Relaxed structures: P21/m Ta2Se3(10-1) on P21/m Nb2Se3(10-1)

2 cells of Ta2Se3(10-1) on 2 of Nb2Se3(10-1), with [010] along [010]; the film is strained by +1.1% and +0.5% in the plane and −0.4% along its normal. The learned potential PET-MAD placed the film on the substrate, for up to three pairs of terminations. DFT then relaxed up to 6 Å on each side of the interface, with the rest of the substrate held and the rest of the film rigid, and the same atoms of each slab alone.

The interface (16 Nb, 48 Se and 16 Ta atoms), relaxed in r2SCAN+rVV10:
80
Lattice="6.9056 0 0 0 9.9641 0 0 0 34.56" pbc="T T F"
Se 2.59 6.445 6.658
Se 6.043 6.445 6.658
Se 0.869 9.724 6.795
Se 4.322 9.724 6.795
Se 0.869 3.458 7.156
Se 4.322 3.458 7.156
Nb 2.596 1.621 7.625
Nb 6.049 1.621 7.625
Nb 2.592 8.319 8.369
Nb 6.045 8.319 8.369
Nb 0.862 5.904 8.5
Nb 4.315 5.904 8.5
Nb 0.866 2.658 9.67
Nb 4.319 2.658 9.67
Se 2.592 0.767 9.962
Se 6.045 0.767 9.962
Se 0.866 7.795 10.169
Se 4.319 7.795 10.169
Se 2.595 4.665 10.316
Se 6.047 4.665 10.316
Se 4.32 2.54 12.615
Se 0.867 2.521 12.676
Se 2.592 9.397 12.773
Se 6.049 9.397 12.776
Se 0.868 6.395 12.992
Se 4.32 6.403 13.005
Nb 2.593 4.516 13.273
Nb 6.047 4.516 13.273
Nb 2.769 1.318 14.467
Nb 5.87 1.32 14.466
Nb 0.871 8.72 14.541
Nb 4.318 8.736 14.554
Nb 0.867 5.533 15.392
Nb 4.32 5.545 15.413
Se 2.601 3.677 15.722
Se 6.039 3.677 15.723
Se 2.579 7.441 16.074
Se 6.061 7.442 16.073
Se 0.867 0.637 16.234
Se 4.32 0.547 16.382
Se 4.32 5.526 18.386
Se 0.867 5.666 18.625
Se 2.58 2.482 18.679
Se 6.059 2.482 18.679
Se 2.61 8.648 18.991
Se 6.029 8.648 18.991
Ta 0.867 0.539 19.336
Ta 4.32 0.56 19.319
Ta 0.867 3.722 20.195
Ta 4.32 3.768 20.2
Ta 2.846 6.343 20.319
Ta 5.795 6.343 20.318
Ta 2.6 9.518 21.424
Ta 6.04 9.518 21.424
Se 0.868 1.409 21.747
Se 4.32 1.437 21.734
Se 2.581 4.418 21.965
Se 6.059 4.418 21.965
Se 0.868 7.547 22.081
Se 4.32 7.58 22.175
Se 2.593 9.675 24.456
Se 6.046 9.675 24.456
Se 0.866 2.841 24.557
Se 4.319 2.841 24.557
Se 2.595 5.761 24.746
Se 6.048 5.761 24.746
Ta 0.868 7.674 25.074
Ta 4.321 7.674 25.074
Ta 0.866 0.935 26.218
Ta 4.319 0.935 26.218
Ta 2.591 3.43 26.329
Ta 6.044 3.43 26.329
Ta 2.59 6.652 27.088
Ta 6.043 6.652 27.088
Se 0.865 8.48 27.608
Se 4.317 8.48 27.608
Se 0.868 4.79 27.895
Se 4.321 4.79 27.895
Se 2.591 1.528 28.027
Se 6.044 1.528 28.027

The strained slab of P21/m Ta2Se3(10-1) alone (24 Se and 16 Ta atoms), relaxed in r2SCAN+rVV10:
40
Lattice="6.9056 0 0 0 9.9641 0 0 0 23.04" pbc="T T F"
Se 0.867 5.53 6.703
Se 2.588 2.336 6.807
Se 6.024 2.365 6.873
Se 4.321 5.619 6.967
Se 2.575 8.603 7.23
Se 6.06 8.624 7.221
Ta 0.872 0.493 7.728
Ta 4.31 0.482 7.723
Ta 0.926 3.699 8.441
Ta 4.182 3.612 8.464
Ta 2.409 6.23 8.631
Ta 6.271 6.311 8.625
Ta 2.574 9.468 9.728
Ta 6.05 9.467 9.726
Se 0.864 1.393 10.085
Se 4.306 1.366 10.086
Se 6.02 4.318 10.14
Se 2.567 4.318 10.281
Se 4.324 7.475 10.373
Se 0.869 7.495 10.453
Se 2.59 9.616 12.749
Se 6.043 9.616 12.749
Se 0.863 2.781 12.85
Se 4.316 2.781 12.85
Se 2.592 5.701 13.038
Se 6.045 5.701 13.038
Ta 0.865 7.614 13.366
Ta 4.318 7.614 13.366
Ta 0.863 0.875 14.511
Ta 4.316 0.875 14.511
Ta 2.588 3.37 14.621
Ta 6.041 3.37 14.621
Ta 2.587 6.592 15.38
Ta 6.04 6.592 15.38
Se 0.862 8.42 15.901
Se 4.315 8.42 15.901
Se 0.865 4.73 16.187
Se 4.318 4.73 16.187
Se 2.589 1.468 16.319
Se 6.042 1.468 16.319
